Relaxed point defects in SnO (Pmn21)

Each is one defect in a periodic cell, named by the atoms that it adds and removes. Nearby atoms may have rearranged, and its site needn't be the most stable one. Unless it was free, the lattice is the bulk crystal's, which may come from another functional.

Mg in place of one Sn atom (MgO24Sn23, charge +2), loosely relaxed in r2SCAN+rVV10:
48
Lattice="0 5.7569 -8.0022 0 5.7569 8.0022 9.9098 0 0" pbc="T T T"
O 3.313 5.171 -6.943
O 6.541 5.089 -6.793
Sn 1.444 4.712 -6.182
Sn 4.836 4.374 -5.767
Sn 8.049 4.443 -5.484
O 8.297 6.472 -5.074
O 1.606 6.432 -5.025
O 4.9 6.351 -4.927
Sn 6.587 7.097 -3.855
Sn 3.257 7.027 -3.799
Sn 9.898 7.095 -3.839
O 6.765 4.967 -3.32
O 3.26 4.989 -3.098
O 9.881 5.056 -3.124
Sn 1.609 4.313 -2.005
Sn 5 4.304 -2.044
Sn 8.281 4.351 -1.932
O 5.014 6.265 -1.259
Mg 9.825 1.311 -1.242
O 1.636 6.248 -1.163
O 8.22 6.289 -1.16
O 4.984 0.664 -0.879
Sn 3.333 6.969 -0.078
Sn 6.583 6.99 0.015
Sn 9.899 6.98 -0.038
O 0.777 0.209 0.151
Sn 6.652 1.298 0.344
Sn 3.445 1.403 0.324
O 3.333 5.037 0.791
O 9.887 5.017 0.791
O 6.586 5.036 0.856
Sn 1.662 4.349 1.913
Sn 8.243 4.338 1.989
Sn 4.946 4.379 2.047
O 1.641 6.291 2.767
O 8.243 6.289 2.825
O 4.941 6.362 2.815
Sn 9.904 7.231 3.651
Sn 3.285 7.12 3.884
Sn 6.586 7.062 3.974
O 6.529 5.194 4.918
O 3.297 5.303 4.953
O 0.012 5.698 5.202
Sn 1.638 4.422 5.862
Sn 8.178 4.558 6.093
Sn 4.912 4.553 6.154
O 8.06 6.404 7.037
O 1.822 6.312 7.103

Mg in place of one Sn atom (MgO48Sn47), relaxed in r2SCAN+rVV10:
96
Lattice="-13.2131 0 0 -6.6065 11.5138 0 -6.6065 0 -12.0033" pbc="T T T"
Sn -16.538 1.304 -11.981
Sn -13.214 1.319 -11.976
Sn -9.89 1.304 -11.98
Sn -23.125 7.072 -11.989
Sn -19.82 7.064 -11.985
Sn -16.514 7.073 -11.988
Sn -13.213 7.064 -11.985
O -19.82 5.107 -11.138
O -16.511 5.133 -11.128
O -13.213 5.124 -11.129
O -9.915 5.132 -11.129
O -23.126 10.876 -11.122
O -19.819 10.887 -11.128
O -16.514 10.878 -11.12
O -13.213 10.882 -11.063
Sn -18.158 4.417 -9.991
Sn -14.863 4.411 -9.985
Sn -11.563 4.411 -9.986
Sn -8.269 4.417 -9.99
Sn -21.473 10.174 -9.985
Sn -18.166 10.175 -9.984
Sn -14.861 10.183 -9.957
Sn -11.566 10.184 -9.956
O -18.16 0.623 -9.119
O -14.864 0.604 -9.129
O -11.563 0.605 -9.128
O -8.266 0.622 -9.12
O -21.471 6.344 -9.13
O -18.169 6.343 -9.13
O -14.865 6.352 -9.126
O -11.562 6.351 -9.126
Sn -16.511 1.331 -7.986
Sn -13.214 1.323 -7.994
Sn -9.915 1.332 -7.987
Sn -6.607 1.328 -7.987
Sn -19.82 7.062 -7.985
Sn -16.516 7.068 -7.985
Sn -13.214 7.07 -7.984
Sn -9.911 7.068 -7.985
O -19.82 5.122 -7.13
O -16.519 5.126 -7.127
O -13.213 5.126 -7.13
O -9.907 5.126 -7.127
O -23.116 10.902 -7.123
O -19.82 10.897 -7.13
O -16.523 10.904 -7.124
O -13.213 10.894 -7.142
Sn -18.168 4.411 -5.982
Sn -14.864 4.411 -5.988
Sn -11.562 4.411 -5.988
Sn -8.258 4.411 -5.982
Sn -21.47 10.181 -5.993
Sn -18.168 10.182 -5.994
Sn -14.864 10.192 -5.987
Sn -11.563 10.19 -5.987
O -8.249 0.634 -5.161
O -4.966 0.633 -5.162
O -14.859 0.601 -5.118
O -11.567 0.602 -5.118
O -18.169 6.351 -5.119
O -14.865 6.351 -5.127
O -11.563 6.351 -5.127
O -8.259 6.351 -5.12
Sn -13.214 1.336 -3.996
Sn -9.901 1.328 -3.998
Sn -6.607 1.344 -4.007
Sn -3.314 1.327 -3.999
Sn -16.513 7.061 -3.98
Sn -13.214 7.069 -3.985
Sn -9.914 7.06 -3.979
Sn -6.607 7.064 -3.975
O -16.466 10.876 -3.201
O -13.214 10.911 -3.152
O -9.962 10.875 -3.202
O -16.509 5.118 -3.12
O -13.213 5.128 -3.126
O -9.918 5.117 -3.12
O -6.607 5.123 -3.12
O -19.819 10.933 -3.058
Sn -14.858 4.411 -1.98
Sn -11.568 4.411 -1.978
Sn -8.26 4.41 -1.976
Sn -4.954 4.409 -1.977
Sn -18.096 10.164 -2.047
Sn -14.844 10.193 -1.991
Sn -11.583 10.193 -1.991
Sn -8.33 10.165 -2.047
O -11.476 0.599 -1.181
O -1.74 0.599 -1.181
O -8.256 0.608 -1.121
O -4.958 0.609 -1.122
O -14.865 6.349 -1.123
O -11.561 6.351 -1.123
O -8.259 6.353 -1.128
O -4.955 6.353 -1.128
Mg -13.215 0.724 -0.399
